Relaxed surfaces of Sr4BiLiTe3 (P-3m1)

Miller indices refer to the conventional cell with roughly a = 4.8 Å, c = 31.6 Å. A slab's termination, or an adsorbate's site, needn't be the most stable one. Unless it was free, the lattice is the bulk crystal's, which may come from another functional.

A (10-15) slab (12 Bi, 12 Li, 48 Sr and 36 Te atoms), relaxed in r2SCAN+rVV10 with the first 42 atoms held:
108
Lattice="9.5353 0 0 2.3838 37.6801 0 0 0 25.8101" pbc="T T F"
Li 4.768 21.558 11.154
Li 9.535 21.558 11.154
Sr 2.384 24.107 11.178
Sr 7.151 24.107 11.178
Li 4.768 26.656 11.202
Li 9.535 26.656 11.202
Sr 4.768 18.209 12.251
Sr 9.535 18.209 12.251
Bi 2.384 20.792 12.297
Bi 7.151 20.792 12.297
Te 2.384 15.876 12.368
Te 7.151 15.876 12.368
Sr 4.768 13.528 12.475
Sr 9.535 13.528 12.475
Te 2.384 11.181 12.583
Te 7.151 11.181 12.583
Sr 4.768 8.832 12.69
Sr 9.535 8.832 12.69
Te 2.384 6.484 12.798
Te 7.151 6.484 12.798
Sr 4.768 4.136 12.905
Sr 9.535 4.136 12.905
Te 2.384 1.788 13.012
Te 7.151 1.788 13.012
Sr 2.384 37.12 13.12
Sr 7.151 37.12 13.12
Te 4.768 34.772 13.227
Te 9.535 34.772 13.227
Sr 2.384 32.424 13.335
Sr 7.151 32.424 13.335
Te 4.768 30.076 13.442
Te 9.535 30.076 13.442
Bi 4.768 25.16 13.513
Bi 9.535 25.16 13.513
Sr 2.384 27.743 13.559
Sr 7.151 27.743 13.559
Li 2.384 19.296 14.608
Li 7.151 19.296 14.608
Sr 4.768 21.845 14.632
Sr 9.535 21.845 14.632
Li 2.384 24.394 14.656
Li 7.151 24.394 14.656
Li 7.327 23.841 7.735
Li 2.193 23.882 7.756
Sr 4.777 26.399 8.081
Bi 4.764 23.103 8.645
Bi 9.53 22.84 8.805
Te 9.537 18.014 8.883
Te 4.766 18.069 8.886
Sr 2.35 20.366 8.877
Sr 7.184 20.356 8.877
Te 4.768 13.361 9.097
Te 9.535 13.358 9.1
Sr 2.386 15.699 9.126
Sr 7.149 15.7 9.127
Te 4.767 8.678 9.315
Te 9.535 8.677 9.316
Sr 2.383 11.022 9.338
Sr 7.152 11.022 9.338
Te 4.768 3.997 9.531
Te 9.535 3.997 9.531
Sr 2.384 6.341 9.551
Sr 7.151 6.341 9.551
Te 2.385 37.003 9.744
Te 7.15 37.003 9.745
Sr 2.384 1.663 9.764
Sr 7.152 1.662 9.764
Bi 2.394 27.479 9.971
Bi 7.143 27.481 9.994
Te 2.373 32.346 9.959
Te 7.162 32.344 9.958
Sr 4.768 34.671 9.978
Sr 9.535 34.674 9.979
Sr 9.537 29.983 10.11
Sr 4.766 30.055 10.202
Sr 2.385 15.897 15.608
Sr 7.15 15.969 15.701
Sr 2.384 11.281 15.832
Sr 7.152 11.278 15.831
Bi 4.757 18.474 15.839
Bi 9.544 18.471 15.816
Te 4.778 13.606 15.851
Te 9.525 13.608 15.853
Sr 2.384 6.609 16.046
Sr 7.151 6.61 16.046
Te 4.766 8.949 16.066
Te 9.537 8.949 16.066
Sr 2.384 1.931 16.26
Sr 7.152 1.931 16.26
Te 4.768 4.275 16.28
Te 9.535 4.275 16.28
Sr 4.769 34.93 16.472
Sr 9.534 34.93 16.472
Te 2.384 37.274 16.495
Te 7.151 37.276 16.495
Sr 4.765 30.253 16.684
Sr 9.538 30.252 16.683
Te 2.384 32.591 16.713
Te 7.152 32.594 16.71
Sr 4.801 25.586 16.933
Sr 9.503 25.596 16.933
Te 2.386 27.883 16.924
Te 7.15 27.938 16.927
Bi 7.157 23.112 17.005
Bi 2.387 22.849 17.165
Sr 2.374 19.553 17.73
Li 4.959 22.07 18.054
Li 9.36 22.111 18.075

A (10-15) slab (6 Bi, 6 Li, 24 Sr and 18 Te atoms), relaxed in r2SCAN+rVV10 with the first 18 atoms held:
54
Lattice="4.7676 0 0 2.3838 37.6801 0 0 0 24.7134" pbc="T T F"
Li 4.768 21.558 11.154
Sr 2.384 24.107 11.178
Li 4.768 26.656 11.202
Sr 4.768 18.209 12.251
Bi 2.384 20.792 12.297
Te 2.384 15.876 12.368
Sr 4.768 13.528 12.475
Te 2.384 11.181 12.583
Sr 4.768 8.832 12.69
Te 2.384 6.484 12.798
Sr 4.768 4.136 12.905
Te 2.384 1.788 13.012
Sr 2.384 37.12 13.12
Te 4.768 34.772 13.227
Sr 2.384 32.424 13.335
Te 4.768 30.076 13.442
Bi 4.768 25.16 13.513
Sr 2.384 27.743 13.559
Li 2.384 23.403 7.409
Li 2.384 29.823 7.816
Sr 4.768 26.446 7.857
Bi 4.768 23.131 8.65
Te 4.768 18.027 8.825
Sr 2.384 20.244 8.979
Te 4.768 13.328 9.071
Sr 2.384 15.651 9.157
Te 4.768 8.648 9.307
Sr 2.384 11.013 9.346
Te 4.768 3.966 9.524
Sr 2.384 6.348 9.555
Te 2.384 32.262 9.725
Te 2.384 36.962 9.733
Sr 2.384 1.679 9.769
Bi 2.384 27.604 9.881
Sr 4.768 34.702 9.951
Sr 4.768 30.081 10.299
Li 2.384 24.314 14.632
Li 2.384 19.359 14.825
Sr 4.768 21.737 14.964
Sr 2.384 15.904 15.693
Bi 4.768 18.319 15.698
Sr 2.384 11.27 15.841
Te 4.768 13.539 15.831
Sr 2.384 6.61 16.052
Te 4.768 8.905 16.056
Sr 2.384 1.936 16.267
Te 4.768 4.246 16.27
Sr 4.768 34.928 16.494
Te 2.384 37.257 16.474
Sr 4.768 30.224 16.73
Te 2.384 32.601 16.657
Te 2.384 27.962 16.878
Bi 2.384 23.051 17.049
Sr 4.768 25.523 17.021

A (10-15) slab (6 Bi, 6 Li, 24 Sr and 18 Te atoms), relaxed in r2SCAN+rVV10 with the first 18 atoms held:
54
Lattice="4.7676 0 0 2.3838 37.6801 0 0 0 24.7134" pbc="T T F"
Li 4.768 21.558 11.154
Sr 2.384 24.107 11.178
Li 4.768 26.656 11.202
Sr 4.768 18.209 12.251
Bi 2.384 20.792 12.297
Te 2.384 15.876 12.368
Sr 4.768 13.528 12.475
Te 2.384 11.181 12.583
Sr 4.768 8.832 12.69
Te 2.384 6.484 12.798
Sr 4.768 4.136 12.905
Te 2.384 1.788 13.012
Sr 2.384 37.12 13.12
Te 4.768 34.772 13.227
Sr 2.384 32.424 13.335
Te 4.768 30.076 13.442
Bi 4.768 25.16 13.513
Sr 2.384 27.743 13.559
Li 2.384 23.423 7.416
Li 2.384 29.804 7.818
Sr 4.768 26.464 7.855
Bi 4.768 23.137 8.656
Te 4.768 18.033 8.828
Sr 2.384 20.253 8.975
Te 4.768 13.333 9.072
Sr 2.384 15.657 9.156
Te 4.768 8.65 9.307
Sr 2.384 11.016 9.346
Te 4.768 3.966 9.524
Sr 2.384 6.348 9.554
Te 2.384 32.262 9.733
Te 2.384 36.962 9.735
Sr 2.384 1.678 9.768
Bi 2.384 27.592 9.901
Sr 4.768 34.696 9.95
Sr 4.768 30.076 10.292
Li 2.384 24.312 14.627
Sr 4.768 21.739 14.866
Li 2.384 19.403 14.983
Sr 2.384 15.93 15.69
Bi 4.768 18.325 15.664
Sr 2.384 11.282 15.841
Te 4.768 13.553 15.83
Sr 2.384 6.614 16.052
Te 4.768 8.911 16.056
Sr 2.384 1.933 16.267
Te 4.768 4.245 16.271
Sr 4.768 34.918 16.494
Te 2.384 37.25 16.475
Sr 4.768 30.204 16.728
Te 2.384 32.583 16.662
Te 2.384 27.926 16.884
Bi 2.384 22.98 17.015
Sr 4.768 25.486 17.008

A (10-16) slab (8 Bi, 8 Li, 32 Sr and 24 Te atoms), relaxed in r2SCAN+rVV10 with the first 36 atoms held:
72
Lattice="4.7676 0 0 0 40.0913 0 0 0 26.7981" pbc="T T F"
Bi 0 38.388 10.946
Sr 2.384 0.866 11.215
Te 0 3.2 11.299
Sr 2.384 5.549 11.395
Te 0 7.897 11.49
Li 2.384 32.452 11.532
Sr 2.384 10.246 11.585
Te 0 12.594 11.68
Sr 2.384 14.943 11.776
Sr 0 34.989 11.776
Te 0 17.292 11.871
Sr 2.384 19.64 11.967
Li 2.384 37.526 12.019
Te 0 21.989 12.062
Sr 2.384 24.337 12.157
Te 0 26.686 12.252
Sr 2.384 29.02 12.336
Bi 0 31.59 12.606
Bi 2.384 35.836 14.193
Te 2.384 0.649 14.546
Sr 0 38.406 14.462
Sr 0 2.998 14.641
Te 2.384 5.346 14.736
Sr 0 7.694 14.831
Li 0 29.9 14.779
Te 2.384 10.043 14.927
Sr 0 12.392 15.022
Sr 2.384 32.437 15.022
Te 2.384 14.74 15.118
Sr 0 17.089 15.213
Te 2.384 19.438 15.308
Li 0 34.974 15.266
Sr 0 21.786 15.403
Te 2.384 24.134 15.499
Sr 0 26.469 15.583
Bi 2.384 29.038 15.852
Bi 2.384 0.872 7.752
Sr 0 3.358 7.963
Te 2.384 5.73 8.038
Li 0 34.714 8.105
Sr 0 8.035 8.238
Te 2.384 10.402 8.22
Sr 0 12.722 8.432
Te 2.384 15.086 8.404
Sr 0 17.406 8.625
Te 2.384 19.776 8.587
Li 0 0.109 8.671
Sr 2.384 37.785 8.667
Sr 0 22.082 8.821
Te 2.384 24.474 8.773
Sr 0 26.752 9.007
Te 2.384 29.162 8.976
Sr 0 31.4 9.186
Bi 2.384 34.155 9.221
Bi 0 33.271 17.577
Sr 2.384 36.026 17.612
Sr 2.384 0.583 17.791
Te 0 38.264 17.822
Te 0 2.861 18.025
Sr 2.384 5.253 17.977
Li 2.384 27.226 18.127
Sr 0 29.641 18.131
Te 0 7.559 18.211
Sr 2.384 9.929 18.173
Te 0 12.249 18.394
Sr 2.384 14.613 18.366
Te 0 16.933 18.578
Sr 2.384 19.3 18.56
Li 2.384 32.712 18.693
Te 0 21.605 18.76
Sr 2.384 23.977 18.835
Bi 0 26.463 19.046

A (10-13) slab (6 Bi, 6 Li, 24 Sr and 18 Te atoms), relaxed in r2SCAN+rVV10 with the first 34 atoms held:
54
Lattice="4.7676 0 0 2.3838 33.8678 0 0 0 31.8646" pbc="T T F"
Te 4.768 12.415 12.384
Bi 2.384 24.811 12.818
Sr 2.384 10.139 12.968
Bi 4.768 29.334 13.117
Sr 4.768 22.272 13.3
Te 4.768 7.862 13.552
Te 2.384 20.012 13.89
Sr 2.384 5.585 14.136
Li 2.384 28.817 14.393
Sr 4.768 17.735 14.474
Te 4.768 3.308 14.72
Sr 4.768 26.317 14.889
Te 2.384 15.459 15.059
Sr 2.384 1.032 15.304
Li 2.384 23.817 15.386
Sr 4.768 13.182 15.643
Te 2.384 32.622 15.888
Te 2.384 10.905 16.227
Sr 4.768 30.363 16.479
Bi 4.768 23.3 16.661
Sr 4.768 8.628 16.811
Bi 2.384 27.824 16.96
Sr 2.384 20.762 17.143
Te 2.384 6.351 17.395
Te 4.768 18.502 17.733
Sr 4.768 4.075 17.979
Li 4.768 27.307 18.236
Sr 2.384 16.225 18.317
Te 2.384 1.798 18.563
Sr 2.384 24.807 18.732
Te 4.768 13.949 18.902
Sr 2.384 33.389 19.147
Sr 2.384 11.672 19.486
Te 4.768 31.112 19.731
Li 2.384 26.78 7.635
Bi 4.768 26.316 8.93
Sr 2.384 23.773 9.602
Te 4.768 21.451 10.041
Sr 2.384 19.235 10.725
Sr 2.384 27.949 11.052
Te 4.768 16.925 11.198
Li 4.768 25.559 11.594
Sr 2.384 14.709 11.905
Te 4.768 9.457 20.134
Sr 2.384 28.877 20.29
Sr 2.384 7.177 20.528
Bi 4.768 26.234 20.975
Te 4.768 4.963 21.262
Sr 2.384 2.717 21.659
Li 2.384 25.473 22.173
Te 4.768 0.485 22.426
Sr 4.768 32.168 22.797
Te 2.384 29.921 23.619
Sr 4.768 27.835 23.862
